Relaxed structures from a DFT study of B on Si's site next to Zn on Si's site in Si (Fd-3m)

They can include metastable forms and reference structures, such as a clean host or a free molecule. Learned potentials proposed many of the starting structures, and made any amorphous part.

A periodic cell (BSi254Zn, net moment 1 μB), relaxed in HSE06:
256
Lattice="-10.8781 10.8781 10.8781 10.8781 -10.8781 10.8781 10.8781 10.8781 -10.8781" pbc="T T T"
Si 9.548 9.56 -9.516
Si 8.155 10.875 -8.156
Si 14.944 6.8 -6.795
Si 12.155 9.46 -6.828
Si 13.569 8.165 -5.454
Si 10.867 10.863 -5.452
Si 5.432 5.434 -5.434
Si 8.15 8.153 -5.437
Si 5.438 10.878 -5.439
Si 4.075 4.075 -4.072
Si 9.511 4.076 -4.076
Si 14.957 4.079 -4.079
Si 6.792 6.796 -4.076
Si 12.234 6.794 -4.079
Si 4.078 9.518 -4.078
Si 9.507 9.518 -4.079
Si 6.815 12.239 -4.097
Si 4.081 14.956 -4.082
Si 5.408 2.715 -2.687
Si 10.877 2.719 -2.72
Si 16.317 2.719 -2.717
Si 2.72 5.422 -2.699
Si 8.151 5.436 -2.716
Si 13.596 5.436 -2.719
Si 5.434 8.156 -2.717
Si 10.873 8.158 -2.724
Si 2.719 10.878 -2.72
Si 8.152 10.876 -2.718
Si 5.448 13.597 -2.73
Si 9.52 1.36 -1.359
Si 14.955 1.359 -1.358
Si 6.79 4.077 -1.354
Si 12.237 4.078 -1.358
Si 4.077 6.797 -1.355
Si 9.514 6.798 -1.361
Si 1.359 9.52 -1.358
Si 6.793 9.517 -1.358
Si 4.084 12.238 -1.365
Si 1.358 14.955 -1.359
Si 4.076 17.671 -1.363
Si 4.024 1.366 -1.319
Si 1.355 4.058 -1.332
Si 5.442 0.021 -0.005
Si 16.316 0.002 0.002
Si 8.161 2.722 0
Si 13.596 2.718 0.003
Si -0.001 5.437 0.003
Si 5.41 5.416 0.006
Si 10.879 5.441 -0.001
Si 2.717 8.159 0.002
Si 8.147 8.151 0
Si 0 10.879 0.003
Si 5.436 10.878 0.001
Si 10.876 10.876 -0.005
Si 2.721 13.596 -0.002
Si 5.435 16.318 0.003
Si 2.697 19.031 -0.006
Si 0.112 0.123 0.126
Si 2.595 2.607 0.126
B 1.074 1.644 1.077
Si 9.52 -1.359 1.362
Si 14.956 -1.359 1.362
Si 6.803 1.373 1.367
Si 12.236 1.358 1.364
Si 17.676 1.36 1.362
Si 4.036 4.049 1.362
Si -1.34 4.058 1.357
Si 9.521 4.085 1.361
Si 14.956 4.082 1.359
Si 1.359 6.799 1.362
Si 6.784 6.786 1.36
Si 12.239 6.802 1.358
Si 4.078 9.518 1.362
Si 9.514 9.515 1.357
Si 1.36 12.238 1.364
Si 6.8 12.238 1.358
Si 4.077 14.955 1.362
Si 1.346 17.672 1.366
Si 0.114 2.605 2.596
Si 5.435 -2.717 2.733
Si 16.315 -2.721 2.721
Si 8.16 0.004 2.719
Si 13.596 -0.003 2.724
Si 10.879 2.725 2.723
Si 16.316 2.722 2.718
Si 5.481 2.777 2.721
Si -2.705 5.424 2.723
Si 2.721 5.442 2.722
Si 13.597 5.442 2.719
Si 8.181 5.465 2.72
Si -0.003 8.159 2.718
Si 5.439 8.16 2.721
Si 10.886 8.169 2.718
Si 2.722 10.879 2.724
Si 8.159 10.878 2.719
Si -0.006 13.596 2.723
Si 5.441 13.596 2.72
Si 2.714 16.315 2.719
Si -0.059 18.993 2.721
Zn 2.764 -0.045 2.844
Si -1.322 1.356 4.029
Si 1.363 4.041 4.029
Si 9.518 -4.079 4.082
Si 14.955 -4.083 4.081
Si 12.237 -1.366 4.085
Si 17.673 -1.362 4.081
Si 6.796 -1.347 4.083
Si 4.136 1.443 4.051
Si 9.519 1.364 4.081
Si 14.957 1.361 4.079
Si -4.076 4.076 4.079
Si 6.832 4.119 4.08
Si 12.237 4.088 4.086
Si -1.357 6.794 4.079
Si 4.081 6.802 4.081
Si 9.533 6.818 4.083
Si -4.08 9.517 4.08
Si 1.358 9.518 4.079
Si 6.801 9.52 4.081
Si -1.37 12.238 4.086
Si 4.085 12.238 4.085
Si 1.355 14.955 4.081
Si -1.4 17.642 4.08
Si 5.435 -5.437 5.438
Si 10.878 -5.441 5.442
Si 8.155 -2.717 5.438
Si 13.597 -2.728 5.448
Si 5.432 0.028 5.424
Si 10.877 -0.001 5.439
Si -2.691 2.712 5.408
Si 2.734 2.731 5.426
Si 8.161 2.727 5.44
Si 13.596 2.72 5.438
Si -5.437 5.439 5.439
Si 0.006 5.41 5.408
Si 5.443 5.447 5.441
Si -2.72 8.156 5.439
Si 2.718 8.159 5.439
Si 8.163 8.165 5.444
Si -5.442 10.877 5.442
Si -0.002 10.879 5.438
Si 5.447 10.878 5.448
Si 2.719 13.597 5.439
Si -0.009 16.314 5.44
Si 10.881 5.454 5.451
Si -2.736 13.594 5.451
Si 9.518 -6.799 6.803
Si 6.795 -4.077 6.797
Si 12.236 -4.092 6.813
Si 9.517 -1.36 6.799
Si 4.067 -1.349 6.771
Si 1.368 1.35 6.767
Si 6.803 1.363 6.799
Si 12.237 1.36 6.799
Si -1.355 4.074 6.787
Si 4.078 4.09 6.8
Si 9.521 4.086 6.802
Si -4.08 6.799 6.801
Si 1.358 6.781 6.781
Si 6.801 6.805 6.802
Si 12.237 6.819 6.819
Si -6.8 9.519 6.801
Si -1.359 9.516 6.796
Si 4.079 9.519 6.8
Si 9.522 9.522 6.806
Si -4.1 12.237 6.819
Si 1.359 12.238 6.799
Si 6.811 12.239 6.813
Si 5.429 -2.71 8.141
Si 2.717 0.001 8.148
Si 0.008 2.711 8.14
Si 0 8.149 8.148
Si 10.878 -8.16 8.169
Si 8.157 -5.438 8.159
Si 10.878 -2.72 8.161
Si 8.16 0.001 8.16
Si 5.438 2.723 8.155
Si 10.877 2.719 8.158
Si -2.717 5.436 8.153
Si 2.72 5.445 8.161
Si 8.16 5.446 8.162
Si 13.594 5.435 8.156
Si -5.443 8.161 8.164
Si 5.44 8.163 8.161
Si 10.881 8.188 8.191
Si -8.159 10.877 8.163
Si -2.717 10.881 8.156
Si 2.718 10.878 8.159
Si 8.175 10.876 8.18
Si 9.539 -9.514 9.547
Si 6.797 -6.798 9.519
Si 4.079 -4.075 9.51
Si 9.516 -4.079 9.519
Si 1.359 -1.359 9.511
Si 6.793 -1.36 9.51
Si -1.357 1.359 9.509
Si 4.077 1.36 9.511
Si 9.519 1.36 9.52
Si -4.078 4.08 9.515
Si 1.359 4.075 9.509
Si 6.799 4.083 9.518
Si -1.361 6.797 9.515
Si 4.08 6.804 9.521
Si 9.519 6.807 9.525
Si -4.074 9.521 9.515
Si 1.358 9.513 9.513
Si 6.8 9.52 9.523
Si -9.525 9.572 9.559
Si 8.16 -8.158 10.882
Si 5.437 -5.436 10.875
Si 2.719 -2.718 10.873
Si 8.155 -2.719 10.875
Si 5.436 0 10.873
Si -2.718 2.719 10.874
Si 2.72 2.721 10.874
Si 8.155 2.718 10.877
Si 0 5.436 10.874
Si 5.446 5.449 10.879
Si 10.874 5.435 10.878
Si -2.721 8.161 10.881
Si 2.718 8.161 10.88
Si 8.181 8.186 10.884
Si 0.001 10.875 10.876
Si 6.809 -4.09 12.236
Si 4.083 -1.364 12.235
Si 9.515 -1.359 12.237
Si 1.361 1.358 12.234
Si 6.794 1.358 12.236
Si -1.359 4.078 12.235
Si 4.081 4.083 12.235
Si 9.512 4.075 12.239
Si -4.078 6.796 12.238
Si 1.359 6.796 12.236
Si 6.81 6.813 12.238
Si -6.752 9.469 12.165
Si 5.445 -2.726 13.597
Si 2.721 -0.003 13.596
Si 8.155 0 13.598
Si 0.001 2.718 13.597
Si 5.427 2.711 13.596
Si -2.718 5.436 13.602
Si 2.718 5.437 13.597
Si 8.132 5.415 13.598
Si 0 8.156 13.598
Si 4.08 -4.08 14.958
Si 1.363 -1.355 14.959
Si -1.36 1.359 14.958
Si 4.073 1.355 14.959
Si -4.081 4.079 14.96
Si 1.359 4.078 14.958
Si 6.779 4.063 14.961
Si 2.72 -2.718 16.32
Si 0.001 0.002 16.32
Si -2.718 2.718 16.321
Si 2.716 2.718 16.32
Si 1.358 1.36 17.682

A periodic cell (BSi254Zn, charge -1), relaxed in HSE06:
256
Lattice="-10.8781 10.8781 10.8781 10.8781 -10.8781 10.8781 10.8781 10.8781 -10.8781" pbc="T T T"
Si 9.517 9.519 -9.518
Si 10.872 8.154 -8.156
Si 8.157 10.88 -8.159
Si 12.235 9.515 -6.796
Si 10.874 5.438 -5.439
Si 8.145 8.157 -5.45
Si 5.443 10.881 -5.433
Si 5.433 16.298 -5.416
Si 6.794 6.795 -4.083
Si 12.232 6.798 -4.077
Si 4.078 9.519 -4.079
Si 9.501 9.515 -4.094
Si 6.809 12.236 -4.066
Si 4.082 14.943 -4.063
Si 10.874 2.719 -2.721
Si 16.318 2.727 -2.716
Si 8.154 5.437 -2.722
Si 13.6 5.441 -2.718
Si 5.438 8.157 -2.721
Si 10.855 8.164 -2.739
Si 2.717 10.878 -2.718
Si 8.176 10.877 -2.703
Si 5.44 13.587 -2.706
Si 14.957 1.364 -1.359
Si 6.794 4.075 -1.364
Si 12.232 4.082 -1.361
Si 4.078 6.791 -1.368
Si 9.516 6.795 -1.364
Si 6.8 9.517 -1.359
Si 12.212 9.499 -1.375
Si 4.078 12.232 -1.352
Si 14.919 6.819 -1.339
Si -0.001 0.001 0
Si 10.872 0.002 -0.004
Si 2.718 2.72 0
Si 8.145 2.709 -0.001
Si 13.597 2.726 0.001
Si 5.438 5.437 -0.001
Si 10.855 5.42 0.005
Si 2.716 8.153 -0.006
Si 8.16 8.156 -0.002
Si 13.522 8.164 0.006
Si 5.44 10.875 0.004
Si 2.717 13.603 -0.004
Si 0.01 16.331 -0.001
Si 12.212 6.783 1.34
Si 4.083 -1.364 1.362
Si 9.517 -1.359 1.36
Si 14.961 -1.358 1.356
Si 1.362 1.357 1.361
Si 6.791 1.354 1.361
Si 12.235 1.363 1.357
Si 17.676 1.364 1.36
Si -1.359 4.078 1.363
Si 4.078 4.08 1.361
Si 9.501 4.064 1.356
Si 14.954 4.09 1.363
Si 1.355 6.799 1.36
Si 6.8 6.8 1.358
Si 4.077 9.514 1.356
Si 9.522 9.516 1.357
Si 1.356 12.24 1.357
Si 6.8 12.237 1.363
Si -1.345 14.974 1.356
Si 4.078 14.958 1.36
Si 1.365 17.685 1.361
Si 10.877 -2.72 2.721
Si 2.722 -0.003 2.723
Si 8.157 0 2.722
Si 13.6 0.003 2.716
Si 0.002 2.718 2.72
Si 5.443 2.725 2.722
Si 10.878 2.723 2.72
Si 16.316 2.726 2.72
Si 2.717 5.44 2.719
Si 8.176 5.455 2.719
Si 13.599 5.458 2.718
Si -0.007 8.159 2.72
Si 5.44 8.162 2.716
Si 10.92 8.199 2.712
Si 2.716 10.875 2.716
Si 8.163 10.876 2.718
Si -0.004 13.598 2.72
Si 5.439 13.598 2.721
Si 2.719 16.318 2.722
Si 4.079 -4.079 4.084
Si 9.516 -4.08 4.083
Si 6.798 -1.36 4.084
Si 12.24 -1.358 4.077
Si 17.669 -1.359 4.073
Si -1.359 1.359 4.082
Si 4.082 1.362 4.083
Si 9.52 1.362 4.079
Si 14.96 1.363 4.081
Si -4.078 4.082 4.085
Si 1.36 4.078 4.082
Si 6.809 4.093 4.077
Si 12.244 4.088 4.073
Si -1.362 6.798 4.085
Si 4.078 6.807 4.073
Si 9.549 6.83 4.071
Si -4.064 9.499 4.105
Si 1.356 9.515 4.081
Si 6.8 9.521 4.079
Si -1.369 12.231 4.073
Si 4.077 12.235 4.077
Si 1.357 14.956 4.079
Si -1.373 17.666 4.077
Si 5.44 -5.435 5.447
Si 2.719 -2.719 5.446
Si 8.154 -2.721 5.447
Si 13.596 -2.72 5.44
Si 0 0 5.442
Si 5.438 0 5.446
Si 10.88 0 5.437
Si -2.718 2.719 5.443
Si 2.719 2.719 5.442
Si 8.16 2.723 5.439
Si 13.597 2.723 5.439
Si 0 5.438 5.443
Si 10.883 5.449 5.433
Si 5.44 5.452 5.428
Si 2.717 8.154 5.445
Si 8.164 8.16 5.434
Si -0.004 10.878 5.439
Si 5.439 10.879 5.44
Si -2.729 13.592 5.433
Si 2.719 13.596 5.437
Si -2.701 8.164 5.462
Si 9.515 -6.796 6.802
Si 6.787 -4.067 6.816
Si 12.234 -4.08 6.8
Si 4.076 -1.357 6.809
Si 9.519 -1.356 6.798
Si 1.366 1.353 6.808
Si 6.8 1.365 6.801
Si 12.238 1.362 6.797
Si -1.355 4.075 6.807
Si 4.082 4.096 6.784
Si 9.523 4.087 6.794
Si -4.075 6.795 6.801
Si 1.362 6.788 6.812
Si 6.803 6.804 6.795
Si 12.246 6.83 6.768
Si -6.796 9.516 6.795
Si -1.345 9.515 6.815
Si 4.078 9.519 6.8
Si 9.537 9.518 6.78
Si -4.111 12.23 6.768
Si 1.357 12.237 6.797
Si 6.799 12.241 6.8
Si -1.368 14.953 6.794
Si 4.075 14.956 6.797
Si 13.596 -5.452 8.146
Si 5.433 2.743 8.139
Si 13.598 5.456 8.141
Si -2.736 10.877 8.141
Si 8.171 10.88 8.145
Si 8.153 -5.434 8.164
Si 5.427 -2.708 8.188
Si 10.87 -2.721 8.162
Si 2.72 -0.001 8.178
Si 8.157 -0.003 8.16
Si 0.005 2.714 8.168
Si 10.878 2.723 8.157
Si -2.718 5.437 8.163
Si 2.72 5.421 8.175
Si 8.16 5.443 8.157
Si -5.437 8.156 8.157
Si 0.01 8.157 8.172
Si 5.44 8.159 8.157
Si 10.883 8.16 8.153
Si 2.719 10.88 8.16
Si -5.441 13.592 8.153
Si 9.516 -9.515 9.518
Si 6.787 -6.781 9.53
Si 12.234 -6.797 9.518
Si 9.501 -4.067 9.53
Si 12.233 -1.36 9.519
Si 6.778 -1.322 9.539
Si -1.329 1.351 9.55
Si 4.099 1.385 9.503
Si 9.516 1.365 9.517
Si 1.368 4.048 9.55
Si -4.075 4.075 9.523
Si 6.803 4.081 9.514
Si 12.24 4.093 9.508
Si -6.798 6.8 9.517
Si -1.356 6.795 9.523
Si 4.08 6.797 9.519
Si 9.522 6.804 9.514
Si -9.518 9.521 9.516
Si -4.08 9.517 9.517
Si 1.365 9.519 9.526
Si 6.806 9.52 9.51
Si -6.802 12.237 9.516
Si -1.373 12.236 9.508
Si 8.154 -8.151 10.877
Si 5.427 -5.41 10.89
Si 10.87 -5.435 10.877
Si 8.129 -2.708 10.89
Si 0.042 -0.008 10.919
Si 10.871 0 10.879
Si 5.433 0.075 10.884
Si -2.714 2.714 10.88
Si 2.727 2.677 10.919
Si 8.177 2.743 10.884
Si -5.438 5.437 10.878
Si 0.005 5.433 10.88
Si 5.441 5.438 10.876
Si -8.156 8.162 10.877
Si -2.718 8.157 10.878
Si 2.723 8.158 10.882
Si 8.16 8.159 10.877
Si -5.443 10.875 10.877
Si 5.444 10.881 10.872
Zn 4.178 -1.459 12.139
Si 9.507 -1.357 12.241
Si 6.814 1.385 12.218
Si -1.341 4.061 12.237
Si 4.082 4.075 12.235
Si -4.072 6.791 12.239
Si 1.36 6.797 12.241
Si 6.798 6.797 12.236
Si 6.778 -4.059 12.276
Si 1.48 1.239 12.356
Si 8.157 -5.438 13.595
Si 8.139 -0.001 13.596
Si 0.027 2.692 13.596
Si 5.398 2.677 13.59
Si -2.707 5.426 13.599
Si 2.721 5.434 13.596
Si 8.142 5.422 13.597
Si -5.434 8.153 13.601
Si 5.435 8.158 13.594
Si 5.433 -2.714 13.672
B 2.43 0.289 13.887
Si 1.48 -1.241 14.837
Si 3.96 1.239 14.837
Si 6.767 4.048 14.949
Si 4.099 -4.095 14.983
Si -1.353 1.358 14.956
Si -4.079 4.081 14.961
Si 1.361 4.072 14.956
Si 4.076 6.797 14.957
Si 2.727 -2.679 16.275
Si 0.027 -0.001 16.29
Si 5.398 -0.008 16.275
Si -2.717 2.719 16.317
Si 2.72 2.692 16.29
Si 0 5.437 16.317
Si 5.437 5.433 16.312
Si 1.361 1.358 17.67
Si 4.08 4.061 17.658
Si 2.721 -0.002 19.032
Si 0 2.719 19.034

A periodic cell (BSi254Zn, charge -2, net moment 1 μB), relaxed in HSE06:
256
Lattice="-10.8781 10.8781 10.8781 10.8781 -10.8781 10.8781 10.8781 10.8781 -10.8781" pbc="T T T"
Si 9.518 9.519 -9.519
Si 10.872 8.155 -8.156
Si 8.157 10.88 -8.159
Si 12.236 9.515 -6.794
Si 10.875 5.438 -5.438
Si 8.147 8.158 -5.447
Si 5.443 10.881 -5.433
Si 5.431 16.304 -5.424
Si 14.951 4.086 -4.073
Si 6.793 6.793 -4.085
Si 12.232 6.798 -4.075
Si 4.078 9.518 -4.079
Si 9.505 9.515 -4.09
Si 6.81 12.236 -4.066
Si 4.083 14.947 -4.066
Si 10.875 2.72 -2.721
Si 16.319 2.728 -2.716
Si 8.156 5.438 -2.721
Si 13.603 5.454 -2.705
Si 5.44 8.157 -2.72
Si 10.863 8.166 -2.733
Si 2.717 10.878 -2.719
Si 8.178 10.88 -2.701
Si 5.439 13.59 -2.708
Si 14.957 1.365 -1.359
Si 6.793 4.074 -1.366
Si 12.232 4.084 -1.361
Si 4.077 6.793 -1.365
Si 9.519 6.795 -1.364
Si 6.803 9.516 -1.358
Si 12.225 9.488 -1.359
Si 4.079 12.232 -1.353
Si 10.872 0.003 -0.004
Si 16.32 0.002 -0.003
Si 2.718 2.72 -0.003
Si 8.147 2.712 -0.001
Si 13.598 2.728 0.001
Si 5.44 5.438 -0.001
Si 10.862 5.426 0.008
Si 2.717 8.155 -0.003
Si 8.167 8.16 0.001
Si 5.442 10.876 0.004
Si 2.717 13.603 -0.004
Si 0.008 16.329 -0.001
Si 12.225 6.799 1.329
Si 4.081 -1.361 1.361
Si 9.518 -1.36 1.36
Si 14.959 -1.359 1.358
Si 1.359 1.36 1.36
Si 6.791 1.354 1.359
Si 12.236 1.364 1.356
Si 17.676 1.366 1.36
Si -1.367 4.086 1.366
Si 4.078 4.08 1.359
Si 9.505 4.069 1.356
Si 14.954 4.095 1.363
Si 1.354 6.799 1.36
Si 6.803 6.801 1.357
Si 4.078 9.517 1.358
Si 9.537 9.516 1.357
Si 1.355 12.24 1.357
Si 6.806 12.236 1.364
Si -1.35 14.971 1.356
Si 4.08 14.958 1.36
Si 1.365 17.684 1.36
Si 5.442 -2.723 2.722
Si 10.878 -2.723 2.721
Si 2.72 0 2.722
Si 8.157 0 2.722
Si 13.598 0.003 2.719
Si -0.003 2.722 2.718
Si 5.443 2.725 2.722
Si 10.879 2.725 2.72
Si 16.315 2.728 2.719
Si 2.717 5.44 2.719
Si 8.178 5.458 2.721
Si 13.599 5.468 2.717
Si -0.009 8.16 2.719
Si 5.442 8.163 2.717
Si 10.938 8.202 2.718
Si 2.716 10.878 2.719
Si 8.174 10.877 2.718
Si -0.006 13.596 2.72
Si 5.442 13.598 2.721
Si 2.72 16.318 2.722
Si 4.079 -4.079 4.085
Si 9.517 -4.082 4.085
Si 6.798 -1.36 4.085
Si 12.238 -1.359 4.079
Si 17.669 -1.36 4.074
Si -1.358 1.359 4.083
Si 4.082 1.362 4.084
Si 9.52 1.363 4.079
Si 14.96 1.364 4.081
Si -4.079 4.084 4.085
Si 1.36 4.077 4.083
Si 6.81 4.093 4.077
Si 12.246 4.093 4.07
Si -1.365 6.798 4.085
Si 4.079 6.806 4.073
Si 9.555 6.835 4.067
Si -4.08 9.488 4.092
Si 1.355 9.515 4.081
Si 6.806 9.523 4.077
Si -1.374 12.229 4.07
Si 4.078 12.238 4.079
Si 1.356 14.955 4.079
Si -1.374 17.666 4.077
Si 5.441 -5.436 5.448
Si 2.72 -2.718 5.448
Si 8.155 -2.722 5.448
Si 13.596 -2.723 5.439
Si 0.001 0.001 5.445
Si 5.437 -0.001 5.448
Si 10.876 -0.001 5.441
Si -2.718 2.72 5.442
Si 2.718 2.718 5.445
Si 8.16 2.722 5.44
Si 13.596 2.725 5.438
Si -0.001 5.438 5.442
Si 5.439 5.451 5.431
Si 10.884 5.451 5.433
Si 2.717 8.155 5.444
Si 8.169 8.162 5.435
Si -0.006 10.879 5.438
Si 5.442 10.879 5.439
Si -2.732 13.592 5.433
Si 2.72 13.6 5.441
Si -2.707 8.166 5.454
Si 9.516 -6.797 6.801
Si 6.786 -4.066 6.818
Si 12.232 -4.082 6.8
Si 4.076 -1.356 6.815
Si 9.511 -1.354 6.805
Si 1.369 1.351 6.813
Si 6.8 1.365 6.803
Si 12.238 1.363 6.797
Si -1.355 4.074 6.808
Si 4.083 4.093 6.788
Si 9.523 4.088 6.793
Si -4.076 6.795 6.798
Si 1.362 6.788 6.812
Si 6.805 6.804 6.793
Si 12.25 6.835 6.762
Si -1.35 9.515 6.812
Si 4.08 9.519 6.799
Si 9.538 9.527 6.779
Si -4.116 12.226 6.762
Si 1.356 12.237 6.796
Si 6.801 12.243 6.8
Si -1.369 14.952 6.793
Si 13.597 -5.45 8.148
Si 5.431 2.735 8.145
Si 13.595 5.458 8.139
Si 10.882 8.162 8.148
Si -2.739 10.88 8.139
Si 8.169 10.878 8.148
Si -5.443 13.593 8.148
Si 8.154 -5.435 8.163
Si 5.428 -2.709 8.192
Si 10.869 -2.722 8.162
Si 2.722 -0.002 8.188
Si 8.143 -0.006 8.173
Si 0.006 2.714 8.17
Si 10.877 2.722 8.157
Si -2.719 5.438 8.161
Si 2.717 5.419 8.177
Si 8.159 5.442 8.158
Si -5.441 8.16 8.15
Si 0.008 8.158 8.17
Si 5.44 8.157 8.158
Si 2.719 10.881 8.16
Si 9.517 -9.513 9.516
Si 6.786 -6.779 9.531
Si 12.232 -6.798 9.516
Si 9.499 -4.066 9.531
Si 12.232 -1.36 9.519
Si 4.11 1.372 9.518
Si 9.513 1.365 9.517
Si -4.073 4.074 9.524
Si 6.802 4.079 9.514
Si 12.24 4.093 9.507
Si -6.797 6.801 9.514
Si -1.355 6.793 9.524
Si 4.081 6.794 9.52
Si 9.523 6.804 9.512
Si -4.082 9.516 9.513
Si 1.365 9.518 9.525
Si 6.804 9.52 9.513
Si -6.804 12.236 9.511
Si -1.374 12.236 9.507
Si 4.038 -4.039 9.559
Si 6.758 -1.318 9.559
Si -1.323 1.348 9.555
Si 1.372 4.042 9.555
Si 10.878 -10.877 10.875
Si 8.155 -8.15 10.876
Si 5.428 -5.406 10.889
Si 10.869 -5.436 10.876
Si 2.693 -2.669 10.929
Si 8.125 -2.709 10.889
Si 0.06 -0.002 10.922
Si 5.388 0.026 10.929
Si 10.869 -0.001 10.88
Si -2.71 2.715 10.881
Si 2.721 2.659 10.922
Si 8.171 2.735 10.886
Si -5.438 5.438 10.877
Si 0.004 5.429 10.881
Si 5.437 5.431 10.879
Si -8.156 8.163 10.875
Si -2.719 8.157 10.877
Si 2.722 8.155 10.882
Si 8.159 8.157 10.877
Si -5.444 10.876 10.875
Si 9.502 -1.356 12.241
Si 6.798 1.372 12.207
Si -1.34 4.06 12.246
Si 4.081 4.061 12.235
Si -4.074 6.793 12.24
Si 1.362 6.791 12.242
Si 6.797 6.794 12.236
Si 6.758 -4.039 12.279
Zn 3.943 -1.225 12.373
Si 1.502 1.217 12.38
Si 8.143 -5.424 13.592
Si 5.388 -2.669 13.623
Si 8.129 -0.002 13.595
Si 0.041 2.679 13.575
Si 5.394 2.659 13.596
Si -2.709 5.428 13.598
Si 2.721 5.424 13.596
Si 8.14 5.419 13.6
Si 5.434 8.155 13.595
B 2.553 0.166 13.764
Si 1.502 -1.219 14.815
Si 3.937 1.217 14.815
Si 6.762 4.042 14.945
Si 4.11 -4.079 14.97
Si -1.338 1.357 14.955
Si -4.077 4.08 14.963
Si 1.362 4.057 14.955
Si 4.075 6.791 14.955
Si 2.721 -2.676 16.257
Si 0.041 -0.023 16.276
Si 5.394 -0.002 16.257
Si -2.71 2.715 16.312
Si 2.742 2.679 16.276
Si 0.005 5.429 16.312
Si 5.436 5.429 16.313
Si 4.081 -1.362 17.658
Si 1.362 1.357 17.655
Si 4.071 4.06 17.657
Si 2.721 -0.002 19.021
Si 0.005 2.715 19.027
Si 1.362 -1.355 20.389
